Relaxed structures from a DFT study of Fe on Al's site at the threading edge (a-type) dislocation in AlN (P63mc)

They can include metastable forms and reference structures, such as a clean host or a free molecule. Learned potentials proposed many of the starting structures, and made any amorphous part.

The defect in the dipole's cell (Al339FeN340, charge -2, net moment 3 μB), relaxed in r2SCAN:
680
Lattice="26.4386 0 -0.0002 1.6211 26.9622 -0.0001 0 0 9.9566" pbc="T T T"
Fe 19.858 21.983 0.049
N 8.999 9.063 1.827
N 22.238 16.202 1.831
N 23.63 18.941 1.804
N 22.162 0.145 1.9
N 18.889 0.195 1.899
N 25.461 0.243 1.897
N 2.347 0.417 1.896
N 15.554 0.396 1.902
N 5.665 0.595 1.899
N 12.236 0.592 1.901
N 8.952 0.678 1.901
N 20.549 2.822 1.897
N 23.781 2.824 1.897
N 0.613 2.924 1.898
N 17.301 2.914 1.901
N 3.928 3.094 1.9
N 13.993 3.102 1.903
N 7.287 3.306 1.903
N 10.637 3.318 1.905
N 18.996 5.529 1.897
N 22.173 5.479 1.894
N 25.358 5.512 1.896
N 2.143 5.632 1.901
N 15.79 5.658 1.903
N 5.436 5.847 1.909
N 12.502 5.884 1.912
N 8.98 6.254 1.937
N 20.66 8.196 1.887
N 23.722 8.177 1.886
N 17.622 8.306 1.888
N 26.779 8.258 1.887
N 3.345 8.44 1.885
N 14.641 8.496 1.886
N 6.229 8.728 1.863
N 11.775 8.775 1.862
N 22.204 10.883 1.876
N 25.193 10.918 1.877
N 19.227 10.979 1.878
N 1.705 11.093 1.88
N 16.297 11.181 1.882
N 4.609 11.348 1.877
N 13.392 11.402 1.877
N 7.5 11.611 1.864
N 10.494 11.629 1.864
N 20.742 13.628 1.864
N 23.697 13.571 1.861
N 26.62 13.741 1.872
N 17.844 13.876 1.877
N 3.083 13.998 1.879
N 14.922 14.069 1.878
N 6.005 14.222 1.876
N 8.997 14.307 1.874
N 11.992 14.252 1.875
N 25.124 16.361 1.853
N 19.393 16.57 1.867
N 1.56 16.655 1.875
N 16.452 16.745 1.875
N 4.495 16.863 1.879
N 13.502 16.906 1.878
N 7.486 16.975 1.88
N 10.503 16.988 1.88
N 21.067 19.238 1.87
N 26.394 19.299 1.864
N 18.069 19.403 1.866
N 2.897 19.497 1.876
N 5.918 19.623 1.882
N 15.08 19.557 1.877
N 8.979 19.677 1.884
N 12.041 19.654 1.883
N 24.09 21.773 1.875
N 19.979 21.961 1.922
N 27.401 22.034 1.882
N 4.182 22.206 1.887
N 16.823 22.155 1.88
N 7.366 22.31 1.889
N 10.527 22.338 1.89
N 13.675 22.285 1.888
N 22.133 24.403 1.906
N 25.501 24.509 1.895
N 2.404 24.711 1.892
N 18.72 24.666 1.902
N 5.693 24.878 1.893
N 15.415 24.854 1.893
N 8.941 24.975 1.895
N 12.168 24.969 1.895
Al 22.235 17.932 2.443
Al 22.717 20.471 2.445
Al 25.853 21.037 2.449
Al 22.158 1.948 2.476
Al 18.911 1.996 2.475
Al 25.43 2.038 2.476
Al 2.3 2.205 2.478
Al 15.614 2.182 2.48
Al 5.637 2.393 2.479
Al 12.287 2.39 2.48
Al 8.965 2.488 2.479
Al 20.572 4.617 2.479
Al 23.768 4.619 2.479
Al 0.553 4.714 2.481
Al 17.368 4.709 2.481
Al 3.826 4.878 2.484
Al 14.108 4.888 2.486
Al 7.181 5.09 2.507
Al 10.748 5.107 2.503
Al 19.105 7.325 2.484
Al 22.184 7.274 2.482
Al 25.274 7.306 2.483
Al 1.908 7.421 2.487
Al 16.059 7.452 2.487
Al 4.915 7.611 2.49
Al 13.078 7.647 2.49
Al 7.755 7.917 2.494
Al 10.267 7.951 2.501
Al 20.689 9.99 2.481
Al 23.706 9.969 2.48
Al 17.704 10.107 2.482
Al 26.716 10.051 2.483
Al 3.238 10.237 2.483
Al 14.769 10.301 2.482
Al 6.141 10.506 2.48
Al 11.87 10.549 2.481
Al 9.003 10.761 2.479
Al 22.203 12.667 2.474
Al 25.196 12.701 2.477
Al 19.232 12.774 2.477
Al 1.7 12.888 2.479
Al 16.326 12.991 2.478
Al 4.608 13.139 2.48
Al 13.408 13.193 2.48
Al 7.521 13.363 2.483
Al 10.486 13.38 2.483
Al 23.71 15.336 2.467
Al 20.724 15.409 2.467
Al 26.631 15.528 2.473
Al 17.872 15.695 2.472
Al 3.083 15.795 2.478
Al 14.94 15.868 2.478
Al 6.017 15.998 2.482
Al 11.988 16.029 2.481
Al 9 16.079 2.483
Al 25.084 18.133 2.459
Al 19.516 18.415 2.466
Al 1.479 18.454 2.473
Al 16.545 18.547 2.473
Al 4.437 18.65 2.478
Al 13.546 18.696 2.476
Al 7.462 18.757 2.479
Al 10.51 18.771 2.479
Al 18.387 21.183 2.461
Al 2.623 21.27 2.464
Al 15.23 21.346 2.468
Al 5.802 21.405 2.472
Al 12.096 21.441 2.475
Al 8.957 21.462 2.475
Al 23.842 23.568 2.457
Al 20.345 23.656 2.467
Al 27.22 23.809 2.463
Al 17.03 23.926 2.463
Al 4.084 23.988 2.469
Al 7.337 24.098 2.473
Al 10.556 24.128 2.474
Al 13.773 24.071 2.471
Al 22.132 26.229 2.468
Al 25.445 26.309 2.469
Al 18.802 26.434 2.473
Al 2.339 26.496 2.472
Al 15.484 26.639 2.474
Al 5.659 26.668 2.473
Al 8.945 26.772 2.475
Al 12.203 26.764 2.475
N 7.721 7.836 4.348
N 9.004 10.731 4.336
N 23.712 15.313 4.341
N 20.705 15.365 4.344
N 22.184 17.911 4.305
N 25.089 18.102 4.327
N 22.839 20.543 4.334
N 18.908 2.026 4.389
N 22.162 1.975 4.387
N 25.436 2.068 4.386
N 2.305 2.237 4.387
N 15.61 2.214 4.391
N 5.642 2.423 4.393
N 12.278 2.422 4.395
N 8.963 2.514 4.394
N 20.574 4.632 4.384
N 23.77 4.635 4.384
N 0.553 4.734 4.385
N 17.37 4.726 4.387
N 3.824 4.902 4.39
N 14.11 4.91 4.393
N 7.2 5.127 4.397
N 10.731 5.14 4.4
N 19.11 7.321 4.376
N 22.186 7.274 4.376
N 25.272 7.306 4.376
N 1.897 7.416 4.374
N 16.073 7.44 4.376
N 4.886 7.589 4.368
N 13.109 7.619 4.37
N 10.294 7.855 4.35
N 20.687 9.975 4.369
N 23.71 9.957 4.369
N 26.723 10.037 4.37
N 17.696 10.085 4.371
N 3.245 10.217 4.371
N 14.763 10.275 4.372
N 6.147 10.478 4.362
N 11.865 10.517 4.361
N 22.202 12.645 4.358
N 19.215 12.742 4.362
N 25.208 12.682 4.361
N 1.718 12.864 4.367
N 16.308 12.959 4.369
N 4.625 13.115 4.368
N 13.392 13.167 4.368
N 7.53 13.341 4.359
N 10.478 13.358 4.359
N 26.648 15.503 4.356
N 17.848 15.651 4.363
N 3.099 15.771 4.367
N 14.92 15.841 4.368
N 6.027 15.981 4.367
N 11.975 16.011 4.367
N 8.998 16.065 4.367
N 19.463 18.337 4.351
N 1.483 18.431 4.362
N 16.517 18.523 4.365
N 4.441 18.638 4.371
N 13.529 18.682 4.371
N 7.461 18.751 4.373
N 10.502 18.764 4.373
N 25.891 21.052 4.376
N 18.276 21.183 4.359
N 2.633 21.276 4.378
N 15.198 21.348 4.374
N 5.803 21.412 4.379
N 12.083 21.445 4.378
N 8.952 21.468 4.379
N 23.864 23.606 4.385
N 20.361 23.711 4.39
N 27.231 23.842 4.381
N 4.09 24.013 4.382
N 17.009 23.965 4.381
N 7.338 24.118 4.383
N 10.551 24.145 4.383
N 13.761 24.093 4.383
N 22.133 26.266 4.39
N 25.454 26.347 4.385
N 2.347 26.532 4.384
N 18.8 26.472 4.388
N 5.664 26.699 4.387
N 15.473 26.677 4.388
N 8.946 26.797 4.388
N 12.197 26.79 4.388
Al 5.426 5.855 4.945
Al 12.523 5.887 4.945
Al 8.994 6.308 4.867
Al 9.001 9.005 4.949
Al 22.216 16.223 4.947
Al 23.56 18.926 4.933
Al 21.027 19.303 4.938
Al 24.102 21.77 4.944
Al 18.881 0.205 4.963
Al 22.152 0.155 4.959
Al 25.456 0.266 4.961
Al 2.346 0.444 4.963
Al 15.564 0.406 4.966
Al 5.668 0.616 4.964
Al 12.243 0.607 4.964
Al 8.957 0.693 4.963
Al 20.545 2.831 4.964
Al 23.777 2.837 4.963
Al 0.61 2.945 4.963
Al 17.302 2.926 4.964
Al 3.927 3.119 4.963
Al 14 3.117 4.964
Al 7.29 3.332 4.957
Al 10.642 3.337 4.958
Al 19.001 5.533 4.965
Al 22.171 5.485 4.965
Al 25.352 5.522 4.964
Al 2.133 5.643 4.961
Al 15.804 5.663 4.961
Al 20.66 8.193 4.968
Al 23.72 8.177 4.968
Al 17.627 8.298 4.969
Al 26.774 8.255 4.969
Al 3.339 8.428 4.97
Al 14.651 8.479 4.97
Al 6.232 8.696 4.962
Al 11.773 8.737 4.963
Al 22.201 10.878 4.968
Al 25.195 10.913 4.969
Al 19.221 10.969 4.968
Al 1.712 11.08 4.97
Al 16.291 11.164 4.968
Al 4.62 11.328 4.969
Al 13.385 11.381 4.969
Al 7.513 11.584 4.968
Al 10.487 11.602 4.968
Al 20.731 13.621 4.964
Al 23.694 13.57 4.964
Al 26.628 13.731 4.966
Al 17.834 13.861 4.962
Al 3.095 13.981 4.968
Al 14.915 14.053 4.967
Al 6.019 14.204 4.97
Al 11.985 14.236 4.97
Al 9 14.294 4.969
Al 25.115 16.355 4.957
Al 1.559 16.639 4.964
Al 19.386 16.559 4.953
Al 16.455 16.736 4.963
Al 4.498 16.849 4.97
Al 13.501 16.896 4.969
Al 7.489 16.966 4.971
Al 10.504 16.98 4.971
Al 26.351 19.28 4.959
Al 18.088 19.402 4.955
Al 2.877 19.487 4.969
Al 5.912 19.62 4.971
Al 15.089 19.554 4.967
Al 8.979 19.676 4.97
Al 12.047 19.651 4.97
Al 19.947 21.906 5.003
Al 27.395 22.046 4.959
Al 4.176 22.217 4.965
Al 16.823 22.167 4.968
Al 7.365 22.32 4.967
Al 10.532 22.345 4.968
Al 13.684 22.29 4.967
Al 22.109 24.408 4.956
Al 25.488 24.529 4.956
Al 2.396 24.735 4.961
Al 18.737 24.653 4.971
Al 5.692 24.899 4.964
Al 15.427 24.869 4.964
Al 8.945 24.99 4.965
Al 12.176 24.981 4.965
N 6.229 8.728 6.841
N 11.775 8.775 6.84
N 8.999 9.063 6.805
N 7.5 11.611 6.842
N 10.494 11.629 6.842
N 20.742 13.629 6.842
N 23.697 13.571 6.839
N 22.238 16.203 6.805
N 25.125 16.359 6.831
N 23.63 18.94 6.793
N 26.394 19.299 6.841
N 18.071 19.406 6.833
N 19.931 22.011 6.835
N 22.161 0.145 6.874
N 18.888 0.196 6.881
N 25.461 0.243 6.875
N 2.347 0.417 6.875
N 15.552 0.401 6.878
N 5.665 0.595 6.877
N 12.235 0.593 6.879
N 8.952 0.679 6.88
N 20.548 2.822 6.875
N 23.781 2.824 6.875
N 0.613 2.924 6.876
N 17.301 2.915 6.879
N 3.928 3.094 6.878
N 13.992 3.104 6.881
N 7.287 3.306 6.881
N 10.637 3.318 6.883
N 18.996 5.529 6.875
N 22.172 5.479 6.873
N 25.358 5.512 6.874
N 2.143 5.632 6.879
N 15.79 5.658 6.882
N 5.436 5.847 6.887
N 12.501 5.884 6.89
N 8.98 6.254 6.916
N 20.66 8.196 6.865
N 23.722 8.177 6.864
N 17.622 8.307 6.866
N 26.778 8.258 6.865
N 3.345 8.44 6.863
N 14.641 8.496 6.864
N 22.204 10.883 6.854
N 25.193 10.918 6.855
N 19.227 10.979 6.857
N 1.705 11.092 6.859
N 16.297 11.181 6.861
N 4.609 11.348 6.856
N 13.393 11.403 6.855
N 26.62 13.741 6.85
N 17.844 13.877 6.856
N 3.083 13.998 6.857
N 14.923 14.069 6.856
N 6.005 14.222 6.854
N 8.997 14.307 6.853
N 11.992 14.252 6.854
N 19.394 16.574 6.851
N 1.56 16.655 6.853
N 16.453 16.747 6.851
N 4.495 16.863 6.857
N 13.502 16.906 6.857
N 7.486 16.975 6.858
N 10.503 16.988 6.858
N 21.072 19.248 6.855
N 2.897 19.497 6.854
N 5.918 19.623 6.86
N 15.079 19.559 6.858
N 8.979 19.676 6.862
N 12.041 19.654 6.861
N 24.09 21.77 6.867
N 27.401 22.034 6.865
N 4.182 22.205 6.866
N 16.81 22.162 6.858
N 7.366 22.31 6.868
N 10.526 22.338 6.868
N 13.673 22.286 6.866
N 22.139 24.404 6.872
N 25.502 24.509 6.873
N 2.404 24.711 6.87
N 18.703 24.68 6.873
N 5.693 24.879 6.872
N 15.41 24.858 6.872
N 8.94 24.976 6.873
N 12.167 24.969 6.873
Al 23.709 15.336 7.443
Al 20.726 15.409 7.445
Al 17.872 15.697 7.449
Al 22.233 17.929 7.421
Al 25.086 18.132 7.435
Al 19.519 18.425 7.438
Al 16.549 18.55 7.448
Al 22.694 20.463 7.409
Al 25.85 21.035 7.429
Al 18.386 21.193 7.422
Al 2.623 21.269 7.443
Al 23.84 23.57 7.435
Al 20.339 23.669 7.446
Al 27.219 23.809 7.442
Al 17.025 23.931 7.443
Al 4.084 23.988 7.448
Al 13.771 24.072 7.45
Al 22.134 26.228 7.449
Al 25.444 26.31 7.446
Al 22.159 1.948 7.453
Al 18.911 1.997 7.456
Al 25.43 2.038 7.454
Al 2.3 2.205 7.456
Al 15.613 2.184 7.458
Al 5.637 2.393 7.457
Al 12.286 2.391 7.458
Al 8.965 2.488 7.457
Al 20.572 4.617 7.458
Al 23.768 4.619 7.457
Al 0.553 4.714 7.459
Al 17.368 4.709 7.46
Al 3.826 4.878 7.463
Al 14.107 4.889 7.464
Al 7.181 5.09 7.485
Al 10.747 5.108 7.482
Al 19.105 7.325 7.462
Al 22.184 7.274 7.46
Al 25.274 7.306 7.462
Al 1.908 7.421 7.465
Al 16.059 7.452 7.465
Al 4.915 7.611 7.468
Al 13.078 7.648 7.468
Al 7.755 7.917 7.472
Al 10.267 7.951 7.479
Al 20.689 9.99 7.459
Al 23.706 9.969 7.459
Al 17.704 10.108 7.461
Al 26.716 10.051 7.461
Al 3.238 10.237 7.462
Al 14.769 10.301 7.46
Al 6.141 10.506 7.458
Al 11.87 10.549 7.459
Al 9.003 10.761 7.458
Al 22.203 12.667 7.452
Al 25.196 12.701 7.454
Al 19.232 12.774 7.455
Al 1.7 12.887 7.457
Al 16.326 12.992 7.456
Al 4.608 13.139 7.459
Al 13.408 13.194 7.458
Al 7.521 13.363 7.462
Al 10.486 13.38 7.462
Al 26.631 15.528 7.451
Al 3.083 15.795 7.456
Al 14.941 15.869 7.455
Al 6.017 15.998 7.46
Al 11.989 16.029 7.46
Al 9 16.079 7.461
Al 1.479 18.454 7.451
Al 4.437 18.65 7.456
Al 13.546 18.696 7.455
Al 7.462 18.757 7.458
Al 10.51 18.771 7.458
Al 15.228 21.348 7.451
Al 5.802 21.405 7.451
Al 12.095 21.441 7.453
Al 8.956 21.462 7.454
Al 7.337 24.098 7.452
Al 10.555 24.128 7.453
Al 18.798 26.438 7.459
Al 2.338 26.496 7.45
Al 15.483 26.642 7.453
Al 5.659 26.668 7.452
Al 8.945 26.772 7.453
Al 12.202 26.764 7.453
N 4.886 7.589 9.347
N 13.109 7.62 9.348
N 7.721 7.835 9.327
N 10.294 7.855 9.328
N 20.687 9.975 9.347
N 23.71 9.957 9.347
N 26.723 10.037 9.348
N 17.696 10.085 9.349
N 3.246 10.217 9.349
N 6.147 10.478 9.34
N 11.865 10.517 9.339
N 9.004 10.731 9.315
N 22.203 12.644 9.337
N 19.215 12.742 9.34
N 25.209 12.68 9.339
N 1.718 12.864 9.345
N 16.31 12.961 9.347
N 4.625 13.115 9.346
N 13.391 13.166 9.346
N 7.53 13.341 9.337
N 10.478 13.358 9.337
N 23.716 15.308 9.318
N 20.707 15.364 9.322
N 26.648 15.503 9.335
N 17.853 15.658 9.341
N 3.099 15.772 9.346
N 14.92 15.838 9.346
N 6.027 15.981 9.345
N 11.976 16.011 9.345
N 8.998 16.065 9.345
N 22.193 17.894 9.284
N 25.089 18.102 9.303
N 1.481 18.431 9.341
N 19.487 18.363 9.332
N 16.517 18.51 9.343
N 4.44 18.638 9.349
N 13.53 18.682 9.349
N 22.747 20.533 9.322
N 18.247 21.125 9.306
N 20.399 23.832 9.336
N 18.908 2.029 9.367
N 22.167 1.982 9.365
N 25.437 2.068 9.364
N 2.305 2.237 9.366
N 15.607 2.217 9.37
N 5.642 2.423 9.371
N 12.278 2.422 9.373
N 8.963 2.514 9.373
N 20.575 4.633 9.363
N 23.771 4.637 9.362
N 0.553 4.734 9.363
N 17.37 4.727 9.366
N 3.824 4.902 9.368
N 14.109 4.911 9.371
N 7.2 5.127 9.375
N 10.73 5.14 9.379
N 19.11 7.321 9.354
N 22.186 7.274 9.354
N 25.273 7.307 9.354
N 1.897 7.416 9.352
N 16.073 7.44 9.354
N 14.763 10.276 9.35
N 7.461 18.751 9.351
N 10.502 18.764 9.351
N 25.863 21.045 9.356
N 2.625 21.275 9.357
N 15.2 21.348 9.356
N 5.801 21.412 9.358
N 12.084 21.445 9.357
N 8.952 21.468 9.358
N 23.857 23.609 9.363
N 27.227 23.84 9.359
N 4.088 24.012 9.361
N 17.013 23.963 9.36
N 7.338 24.117 9.361
N 10.552 24.144 9.362
N 13.762 24.092 9.362
N 22.151 26.289 9.37
N 25.455 26.347 9.364
N 2.346 26.531 9.363
N 18.791 26.482 9.372
N 5.664 26.699 9.365
N 15.473 26.677 9.367
N 8.946 26.797 9.366
N 12.197 26.79 9.367
Al 8.994 6.308 9.845
Al 18.883 0.203 9.936
Al 22.159 0.165 9.939
Al 25.457 0.266 9.939
Al 2.345 0.443 9.942
Al 15.563 0.407 9.944
Al 5.668 0.616 9.942
Al 12.244 0.606 9.942
Al 8.957 0.693 9.941
Al 20.546 2.831 9.942
Al 23.78 2.841 9.942
Al 0.61 2.945 9.942
Al 17.302 2.926 9.942
Al 3.927 3.119 9.941
Al 13.999 3.118 9.942
Al 7.29 3.331 9.935
Al 10.642 3.336 9.936
Al 19.001 5.533 9.943
Al 22.172 5.486 9.943
Al 25.353 5.523 9.943
Al 2.133 5.643 9.94
Al 15.803 5.663 9.939
Al 5.426 5.854 9.924
Al 12.522 5.887 9.923
Al 20.66 8.193 9.946
Al 23.72 8.177 9.946
Al 17.627 8.298 9.947
Al 26.775 8.255 9.947
Al 3.339 8.428 9.948
Al 14.651 8.479 9.948
Al 6.232 8.696 9.94
Al 11.773 8.737 9.941
Al 9.001 9.004 9.927
Al 22.201 10.877 9.946
Al 25.196 10.912 9.948
Al 19.221 10.969 9.946
Al 1.712 11.08 9.948
Al 16.291 11.165 9.946
Al 4.62 11.328 9.947
Al 13.385 11.381 9.947
Al 7.513 11.584 9.946
Al 10.487 11.602 9.946
Al 20.731 13.619 9.942
Al 23.696 13.567 9.943
Al 26.628 13.731 9.944
Al 17.836 13.864 9.94
Al 3.095 13.981 9.946
Al 14.914 14.051 9.946
Al 6.019 14.204 9.948
Al 11.985 14.235 9.948
Al 9 14.294 9.948
Al 22.22 16.211 9.93
Al 25.115 16.355 9.936
Al 1.559 16.639 9.942
Al 19.394 16.565 9.928
Al 16.453 16.73 9.943
Al 4.498 16.849 9.948
Al 13.502 16.895 9.947
Al 7.489 16.966 9.949
Al 10.504 16.98 9.949
Al 23.56 18.921 9.905
Al 21.058 19.277 9.937
Al 26.348 19.279 9.939
Al 18.082 19.387 9.941
Al 2.875 19.487 9.947
Al 5.911 19.62 9.949
Al 15.093 19.551 9.943
Al 8.979 19.675 9.949
Al 12.048 19.651 9.948
Al 24.06 21.77 9.915
Al 27.381 22.043 9.934
Al 4.173 22.217 9.943
Al 16.838 22.16 9.942
Al 7.364 22.32 9.945
Al 10.532 22.345 9.946
Al 13.686 22.29 9.945
Al 22.111 24.431 9.932
Al 25.485 24.528 9.933
Al 18.757 24.647 9.945
Al 2.394 24.733 9.94
Al 5.691 24.898 9.943
Al 15.431 24.866 9.941
Al 8.945 24.99 9.943
Al 12.177 24.981 9.943
